Relaxed structures from a DFT study of the Σ9 (5 5 11)/(1 1 13)[1-10] asymmetric tilt grain boundary in fcc Ir

They can include metastable forms and reference structures, such as a clean host or a free molecule. Learned potentials proposed many of the starting structures, and made any amorphous part.

One form of the boundary (Ir99), relaxed in r2SCAN:
99
Lattice="2.7188 0 0 -1.3594 17.7765 0.0001 0 6.7464 29.5351" pbc="T T T"
Ir 1.359 14.461 0.162
Ir 1.359 7.794 0.475
Ir 1.359 1.141 0.755
Ir 0 12.277 1.011
Ir 0 5.599 1.332
Ir 1.359 16.742 1.628
Ir 1.359 10.086 1.867
Ir 1.359 3.417 2.203
Ir 0 14.571 2.518
Ir 0 7.897 2.808
Ir 0 1.241 3.117
Ir 1.359 12.391 3.33
Ir 1.359 5.701 3.665
Ir 0 16.84 3.994
Ir 0 10.193 4.201
Ir 0 3.486 4.564
Ir 1.359 14.68 4.922
Ir 1.359 8.043 5.167
Ir 1.359 1.32 5.525
Ir 0 12.543 5.617
Ir 0 5.87 5.991
Ir 1.359 16.897 6.361
Ir 1.359 10.382 6.456
Ir 1.359 3.648 6.841
Ir 0 14.702 7.413
Ir 1.359 7.346 7.798
Ir 0 12.056 8.144
Ir 0 18.334 8.167
Ir 0 9.452 8.523
Ir 0 5.227 8.578
Ir 0 2.61 8.895
Ir 1.359 16.357 9.302
Ir 1.359 13.746 9.672
Ir 1.359 11.043 10.194
Ir 1.359 8.285 10.458
Ir 1.359 5.675 10.758
Ir 1.359 3.011 11.042
Ir 0 18.022 11.013
Ir 0 15.31 11.43
Ir 0 12.639 11.834
Ir 0 9.883 12.209
Ir 0 7.211 12.506
Ir 0 4.545 12.768
Ir 1.359 19.557 12.923
Ir 1.359 16.898 13.157
Ir 1.359 14.194 13.541
Ir 1.359 11.468 13.901
Ir 1.359 8.748 14.295
Ir 1.359 6.081 14.581
Ir 1.359 3.373 14.768
Ir 0 18.442 14.954
Ir 0 15.775 15.24
Ir 0 13.055 15.634
Ir 0 10.329 15.994
Ir 0 7.625 16.378
Ir 0 4.966 16.612
Ir 1.359 19.978 16.767
Ir 1.359 17.312 17.029
Ir 1.359 14.64 17.327
Ir 1.359 11.884 17.701
Ir 1.359 9.213 18.105
Ir 1.359 6.501 18.522
Ir 0 21.512 18.493
Ir 0 18.848 18.777
Ir 0 16.239 19.078
Ir 0 13.48 19.341
Ir 0 10.777 19.863
Ir 0 8.166 20.234
Ir 1.359 21.913 20.64
Ir 1.359 15.071 21.012
Ir 1.359 19.297 20.957
Ir 1.359 6.189 21.368
Ir 1.359 12.467 21.391
Ir 0 17.177 21.737
Ir 1.359 9.821 22.122
Ir 0 20.876 22.694
Ir 0 14.141 23.079
Ir 0 7.626 23.174
Ir 1.359 18.653 23.544
Ir 1.359 11.98 23.918
Ir 0 23.203 24.01
Ir 0 16.48 24.368
Ir 0 9.843 24.613
Ir 1.359 21.037 24.971
Ir 1.359 14.33 25.334
Ir 1.359 7.683 25.541
Ir 0 18.822 25.87
Ir 0 12.132 26.205
Ir 1.359 23.282 26.418
Ir 1.359 16.626 26.727
Ir 1.359 9.952 27.017
Ir 0 21.106 27.332
Ir 0 14.438 27.668
Ir 0 7.781 27.907
Ir 1.359 18.924 28.203
Ir 1.359 12.246 28.524
Ir 0 23.382 28.78
Ir 0 16.73 29.06
Ir 0 10.062 29.373

One form of the boundary (Ir98), relaxed in r2SCAN:
98
Lattice="2.7188 0 0 -1.3594 17.7765 0.0016 -1.3594 -4.4083 29.2377" pbc="T T T"
Ir 1.359 0 0
Ir 0 11.123 0.3
Ir 0 4.472 0.657
Ir 1.359 15.597 0.837
Ir 1.359 8.931 1.174
Ir 1.359 2.289 1.523
Ir 0 13.41 1.692
Ir 0 6.75 2.068
Ir 0 0.115 2.368
Ir 1.359 11.227 2.638
Ir 1.359 4.57 3.002
Ir 0 15.712 3.164
Ir 0 9.034 3.506
Ir 0 2.387 3.876
Ir 1.359 13.519 4.035
Ir 1.359 6.818 4.427
Ir 1.359 0.225 4.782
Ir 0 11.373 4.999
Ir 0 4.649 5.403
Ir -1.359 15.859 5.455
Ir 1.359 9.204 5.832
Ir 1.359 2.443 6.24
Ir 0 13.702 6.296
Ir 0 6.988 6.694
Ir 0 0.241 7.265
Ir 0 10.678 7.634
Ir 0 3.886 8.043
Ir -1.359 15.377 7.987
Ir 1.359 8.565 8.427
Ir -1.359 12.776 8.368
Ir 1.359 5.948 8.745
Ir 1.359 1.9 9.16
Ir 1.359 -0.713 9.521
Ir 0 14.363 10.04
Ir 0 11.6 10.3
Ir 0 8.988 10.61
Ir 0 3.558 10.875
Ir 0 6.32 10.896
Ir 0 0.846 11.285
Ir -1.359 15.954 11.685
Ir -1.359 13.198 12.054
Ir -1.359 10.526 12.351
Ir 1.359 7.857 12.618
Ir 1.359 5.092 12.779
Ir 1.359 2.432 13.015
Ir 1.359 -0.271 13.395
Ir 0 14.781 13.75
Ir 0 12.062 14.14
Ir 0 9.394 14.427
Ir 0 6.685 14.619
Ir 0 3.977 14.811
Ir 0 1.309 15.098
Ir 0 -1.41 15.488
Ir -1.359 13.642 15.843
Ir -1.359 10.939 16.223
Ir -1.359 8.279 16.46
Ir -1.359 5.514 16.62
Ir 1.359 2.845 16.887
Ir 1.359 0.172 17.184
Ir 1.359 -2.583 17.553
Ir 0 12.525 17.953
Ir 0 7.051 18.342
Ir 0 9.813 18.363
Ir 0 4.383 18.628
Ir 0 1.771 18.938
Ir 0 -0.992 19.198
Ir -1.359 14.084 19.717
Ir -1.359 11.471 20.078
Ir -1.359 7.423 20.494
Ir -1.359 4.806 20.811
Ir 1.359 0.594 20.87
Ir 0 9.485 21.195
Ir 1.359 -2.006 21.251
Ir 0 2.693 21.604
Ir 0 13.13 21.973
Ir 0 6.383 22.544
Ir 0 -0.331 22.942
Ir -1.359 10.928 22.998
Ir -1.359 4.167 23.406
Ir 1.359 -2.488 23.783
Ir 0 8.722 23.835
Ir 0 1.998 24.239
Ir -1.359 13.146 24.456
Ir -1.359 6.553 24.811
Ir -1.359 -0.148 25.203
Ir 0 10.984 25.362
Ir 0 4.337 25.732
Ir 0 -2.341 26.074
Ir -1.359 8.801 26.236
Ir -1.359 2.144 26.6
Ir 0 13.256 26.87
Ir 0 6.621 27.17
Ir 0 -0.039 27.547
Ir -1.359 11.082 27.715
Ir -1.359 4.439 28.064
Ir -1.359 -2.226 28.401
Ir 0 8.899 28.581
Ir 0 2.248 28.939

One form of the boundary (Ir97), relaxed in r2SCAN:
97
Lattice="2.7188 0 0 -1.3594 17.7765 0.0023 0 4.2183 29.0119" pbc="T T T"
Ir 1.359 0 0
Ir 0 11.132 0.315
Ir 0 4.459 0.603
Ir 1.359 15.596 0.87
Ir 1.359 8.938 1.163
Ir 1.359 2.286 1.492
Ir 0 13.403 1.757
Ir 0 6.75 2.025
Ir 1.359 17.89 2.361
Ir 1.359 11.219 2.696
Ir 1.359 4.589 2.955
Ir 0 15.684 3.216
Ir 0 9.068 3.471
Ir 0 2.428 3.852
Ir 1.359 13.473 4.095
Ir 1.359 6.892 4.366
Ir 0 18.014 4.717
Ir 0 11.174 5.119
Ir 0 4.747 5.344
Ir 1.359 15.855 5.508
Ir 0 8.542 5.987
Ir 1.359 2.582 6.207
Ir 0 13.61 6.374
Ir 1.359 6.449 7.124
Ir 1.359 18.12 7.055
Ir 1.359 11.583 7.455
Ir 0 4.264 7.997
Ir 1.359 15.258 7.996
Ir 1.359 9.012 8.126
Ir 1.359 1.986 8.827
Ir 0 17.119 9.143
Ir 0 13.327 9.152
Ir 0 10.725 9.657
Ir 1.359 5.756 9.805
Ir 0 8.037 10.192
Ir 0 3.503 10.62
Ir 1.359 15.235 10.751
Ir 1.359 18.576 10.861
Ir 1.359 12.514 11.299
Ir 1.359 9.849 11.802
Ir 1.359 7.23 12.296
Ir 0 16.931 12.517
Ir 1.359 4.706 12.561
Ir 1.359 2.102 12.69
Ir 0 14.22 12.909
Ir 0 11.521 13.426
Ir 0 8.839 13.953
Ir 0 6.181 14.384
Ir 1.359 18.461 14.447
Ir 0 3.538 14.564
Ir 1.359 15.817 14.627
Ir 1.359 13.16 15.059
Ir 1.359 10.478 15.586
Ir 1.359 7.779 16.102
Ir 0 19.896 16.322
Ir 1.359 5.068 16.494
Ir 0 17.292 16.45
Ir 0 14.769 16.716
Ir 0 12.15 17.209
Ir 0 9.484 17.712
Ir 0 3.423 18.15
Ir 0 6.764 18.26
Ir 1.359 18.496 18.392
Ir 1.359 13.962 18.819
Ir 0 16.243 19.206
Ir 1.359 11.274 19.355
Ir 1.359 4.88 19.869
Ir 1.359 8.672 19.859
Ir 0 20.013 20.184
Ir 0 12.987 20.885
Ir 0 6.741 21.015
Ir 1.359 17.734 21.015
Ir 0 10.416 21.556
Ir 0 15.55 21.888
Ir 0 3.878 21.957
Ir 1.359 8.389 22.637
Ir 0 19.416 22.804
Ir 1.359 13.457 23.024
Ir 0 6.143 23.504
Ir 1.359 17.252 23.667
Ir 1.359 10.825 23.892
Ir 1.359 3.985 24.294
Ir 0 15.107 24.646
Ir 0 8.525 24.917
Ir 1.359 19.571 25.16
Ir 1.359 12.931 25.541
Ir 1.359 6.315 25.795
Ir 0 17.41 26.056
Ir 0 10.779 26.315
Ir 0 4.109 26.65
Ir 1.359 15.249 26.986
Ir 1.359 8.596 27.254
Ir 0 19.713 27.52
Ir 0 13.06 27.849
Ir 0 6.403 28.142
Ir 1.359 17.54 28.408
Ir 1.359 10.866 28.696

One form of the boundary (Ir196), relaxed in r2SCAN:
196
Lattice="5.4376 0 -0.0009 -1.3594 17.7765 0 -2.715 7.4261 29.3052" pbc="T T T"
Ir 1.36 14.45 0.122
Ir 4.078 14.45 0.122
Ir 1.359 7.793 0.502
Ir 4.078 7.793 0.502
Ir 1.359 1.144 0.748
Ir 4.078 1.148 0.766
Ir 0 12.262 0.963
Ir 2.719 12.262 0.964
Ir 0 5.611 1.39
Ir 2.719 5.611 1.389
Ir -1.361 16.736 1.608
Ir 1.361 16.735 1.608
Ir 1.359 10.08 1.856
Ir 4.078 10.081 1.856
Ir 1.359 3.432 2.236
Ir 4.078 3.434 2.228
Ir 0 14.56 2.467
Ir 2.719 14.561 2.468
Ir 0 7.894 2.846
Ir 2.718 7.895 2.847
Ir 0.001 1.253 3.097
Ir 2.718 1.252 3.097
Ir 1.358 12.377 3.286
Ir 4.08 12.378 3.285
Ir 4.078 5.715 3.75
Ir 1.36 5.711 3.751
Ir 2.719 16.838 3.952
Ir 0 16.856 3.958
Ir 0 10.168 4.2
Ir 2.719 10.168 4.201
Ir -0.001 3.513 4.609
Ir 2.719 3.513 4.608
Ir -1.357 14.689 4.848
Ir 1.357 14.689 4.847
Ir 1.359 8.004 5.279
Ir 4.078 8.013 5.273
Ir 0 19.108 5.415
Ir 2.719 19.092 5.443
Ir 0 12.563 5.555
Ir 2.719 12.56 5.55
Ir -0.001 5.822 6.116
Ir 2.72 5.821 6.117
Ir -1.316 16.925 6.313
Ir 1.316 16.924 6.313
Ir 1.359 10.421 6.434
Ir 4.078 10.423 6.434
Ir 1.359 3.509 6.925
Ir 4.078 3.514 6.943
Ir 0 14.769 7.299
Ir 2.719 14.768 7.308
Ir 2.718 18.349 7.939
Ir 1.36 7.23 8.018
Ir 4.077 7.248 7.981
Ir 0.001 12.154 8.072
Ir 2.718 12.158 8.073
Ir 0 9.479 8.475
Ir 2.718 9.482 8.475
Ir -0.01 4.975 8.755
Ir 2.727 4.976 8.753
Ir 0.089 2.311 8.906
Ir 2.629 2.311 8.907
Ir -1.319 16.541 9.068
Ir 1.318 16.542 9.067
Ir -1.358 13.935 9.543
Ir 1.358 13.933 9.545
Ir -1.358 11.238 10.113
Ir 1.358 11.236 10.114
Ir -1.36 8.613 10.519
Ir 1.359 8.616 10.521
Ir 1.359 6.091 10.708
Ir 4.077 6.095 10.71
Ir 0 18.356 10.687
Ir 4.078 3.475 10.815
Ir 2.719 18.366 10.752
Ir 1.358 3.463 10.875
Ir -0.001 15.621 11.224
Ir 2.718 15.597 11.233
Ir 0 12.909 11.702
Ir 2.719 12.903 11.707
Ir -0.002 10.192 12.194
Ir 2.719 10.193 12.195
Ir -0.001 7.543 12.546
Ir 2.718 7.541 12.547
Ir -0.006 4.902 12.69
Ir 2.723 4.901 12.69
Ir -1.369 19.934 12.709
Ir 1.367 19.934 12.71
Ir -1.362 17.248 12.904
Ir 1.361 17.247 12.906
Ir -1.361 14.514 13.351
Ir 1.36 14.509 13.355
Ir -1.36 11.798 13.824
Ir 1.359 11.794 13.827
Ir -1.36 9.088 14.3
Ir 1.359 9.087 14.306
Ir -1.36 6.411 14.582
Ir 1.359 6.41 14.588
Ir 1.359 3.713 14.652
Ir 4.078 3.713 14.651
Ir -0.001 18.792 14.717
Ir 2.719 18.791 14.723
Ir -0.001 16.115 14.998
Ir 2.718 16.114 15.005
Ir 0 13.408 15.478
Ir 2.718 13.404 15.481
Ir -0.002 10.693 15.949
Ir 2.719 10.689 15.954
Ir -0.003 7.955 16.399
Ir 2.72 7.954 16.401
Ir -0.009 5.268 16.595
Ir 2.727 5.268 16.596
Ir -1.365 20.302 16.615
Ir 1.364 20.3 16.615
Ir -1.36 17.661 16.758
Ir 1.359 17.66 16.759
Ir -1.361 15.01 17.11
Ir 1.36 15.01 17.111
Ir -1.36 12.3 17.597
Ir 1.358 12.293 17.603
Ir -1.36 9.606 18.072
Ir 1.359 9.582 18.08
Ir 0 21.739 18.43
Ir -2.72 21.727 18.49
Ir -1.361 6.837 18.553
Ir 1.358 6.846 18.617
Ir -2.719 19.107 18.595
Ir -0.001 19.111 18.597
Ir -0.001 16.587 18.783
Ir 2.718 16.589 18.786
Ir 0 13.966 19.19
Ir 2.717 13.964 19.192
Ir 0 11.269 19.76
Ir 2.716 11.268 19.762
Ir 0.04 8.661 20.237
Ir 2.677 8.661 20.237
Ir -1.271 22.891 20.398
Ir 1.269 22.891 20.399
Ir -1.369 20.226 20.552
Ir 1.368 20.227 20.55
Ir -1.36 15.72 20.83
Ir 1.358 15.723 20.83
Ir -1.36 13.044 21.232
Ir 1.358 13.048 21.233
Ir -2.719 17.955 21.324
Ir -0.001 17.972 21.286
Ir -1.36 6.853 21.365
Ir -1.361 10.435 21.997
Ir 1.358 10.433 22.006
Ir -2.72 21.689 22.362
Ir -0.001 21.693 22.38
Ir -2.72 14.779 22.87
Ir -0.001 14.781 22.871
Ir 0.042 8.278 22.992
Ir 2.674 8.278 22.992
Ir -1.361 19.381 23.188
Ir 1.359 19.381 23.189
Ir 1.358 12.639 23.75
Ir -1.361 12.643 23.754
Ir -1.361 6.11 23.862
Ir 1.358 6.094 23.89
Ir -2.72 17.189 24.032
Ir -0.001 17.198 24.026
Ir 0.001 10.514 24.457
Ir 2.715 10.513 24.457
Ir -1.361 21.689 24.696
Ir 1.359 21.689 24.696
Ir -1.36 15.035 25.104
Ir 1.358 15.034 25.105
Ir 1.358 8.346 25.346
Ir -1.361 8.364 25.353
Ir -2.72 19.488 25.555
Ir -0.002 19.491 25.554
Ir -2.722 12.824 26.019
Ir 0 12.826 26.019
Ir 1.357 23.95 26.208
Ir -1.36 23.95 26.208
Ir -1.36 17.307 26.458
Ir 1.358 17.308 26.459
Ir -1.361 10.642 26.836
Ir 1.359 10.642 26.838
Ir -2.72 21.768 27.077
Ir -0.001 21.77 27.069
Ir -2.72 15.121 27.449
Ir -0.001 15.122 27.449
Ir -0.003 8.467 27.697
Ir 2.719 8.466 27.697
Ir -1.36 19.591 27.916
Ir 1.358 19.591 27.915
Ir -1.361 12.94 28.341
Ir 1.358 12.94 28.342
Ir -2.72 24.055 28.539
Ir -0.001 24.059 28.557
Ir -2.72 17.41 28.803
Ir -0.001 17.409 28.803
Ir -2.72 10.753 29.183
Ir -0.002 10.753 29.183

One form of the boundary (Ir100), relaxed in r2SCAN:
100
Lattice="2.7188 0 0 -1.3594 17.7765 0.0031 0 4.0045 29.8349" pbc="T T T"
Ir 0.68 5.573 0.162
Ir -0.68 16.682 0.475
Ir -0.68 10.029 0.756
Ir 2.039 3.39 1.01
Ir 0.68 14.487 1.331
Ir 0.68 7.854 1.628
Ir 0.68 1.197 1.866
Ir -0.68 12.305 2.204
Ir 2.039 5.684 2.518
Ir 0.68 16.786 2.808
Ir 0.68 10.13 3.119
Ir 0.68 3.504 3.329
Ir -0.68 14.589 3.664
Ir 2.039 7.953 3.996
Ir 2.039 1.306 4.2
Ir 0.68 12.376 4.566
Ir 0.68 5.794 4.923
Ir -0.68 16.931 5.165
Ir -0.68 10.209 5.528
Ir 2.039 3.655 5.615
Ir 0.68 14.757 5.99
Ir 0.68 8.012 6.365
Ir 0.68 1.493 6.454
Ir -0.68 12.538 6.843
Ir 2.039 5.816 7.411
Ir -0.68 16.227 7.794
Ir 2.039 3.169 8.138
Ir 2.039 9.452 8.175
Ir 0.68 18.333 8.517
Ir 0.68 14.114 8.585
Ir 0.68 11.504 8.904
Ir 0.68 7.473 9.303
Ir 0.68 4.858 9.667
Ir 0.68 2.144 10.183
Ir -0.68 17.138 10.445
Ir -0.68 14.524 10.774
Ir 2.039 9.12 11.035
Ir -0.68 11.865 11.059
Ir 2.039 6.425 11.431
Ir 2.039 3.744 11.814
Ir 0.68 18.751 12.181
Ir 0.68 16.066 12.51
Ir 0.68 13.393 12.786
Ir 0.68 10.653 12.956
Ir 0.68 8.009 13.185
Ir 0.68 5.306 13.517
Ir 0.68 2.563 13.869
Ir -0.68 17.627 14.255
Ir -0.68 14.916 14.595
Ir -0.68 12.23 14.816
Ir 2.039 9.556 15.018
Ir 2.039 6.87 15.239
Ir 2.039 4.159 15.579
Ir 0.68 19.223 15.965
Ir 0.68 16.481 16.317
Ir 0.68 13.777 16.649
Ir 0.68 11.133 16.878
Ir 0.68 8.393 17.048
Ir 0.68 5.72 17.324
Ir 0.68 3.036 17.653
Ir -0.68 18.042 18.02
Ir -0.68 15.362 18.404
Ir 2.039 9.921 18.775
Ir -0.68 12.666 18.799
Ir 2.039 7.262 19.06
Ir 2.039 4.648 19.389
Ir 0.68 19.642 19.651
Ir 0.68 16.928 20.167
Ir 0.68 14.313 20.531
Ir 0.68 10.282 20.93
Ir 0.68 7.672 21.249
Ir 0.68 3.453 21.317
Ir -0.68 12.334 21.659
Ir -0.68 18.617 21.696
Ir 2.039 5.559 22.04
Ir -0.68 15.97 22.423
Ir 2.039 9.249 22.991
Ir 0.68 20.293 23.38
Ir 0.68 13.775 23.469
Ir 0.68 7.03 23.844
Ir -0.68 18.131 24.219
Ir 2.039 11.577 24.306
Ir 2.039 4.855 24.669
Ir 0.68 15.992 24.911
Ir 0.68 9.411 25.268
Ir -0.68 20.48 25.635
Ir -0.68 13.833 25.838
Ir 2.039 7.197 26.17
Ir 0.68 18.282 26.505
Ir 0.68 11.656 26.715
Ir 0.68 5 27.026
Ir -0.68 16.102 27.316
Ir 2.039 9.481 27.63
Ir 0.68 20.589 27.968
Ir 0.68 13.932 28.206
Ir 0.68 7.3 28.503
Ir -0.68 18.396 28.824
Ir 2.039 11.757 29.078
Ir 2.039 5.105 29.359
Ir 0.68 16.213 29.672
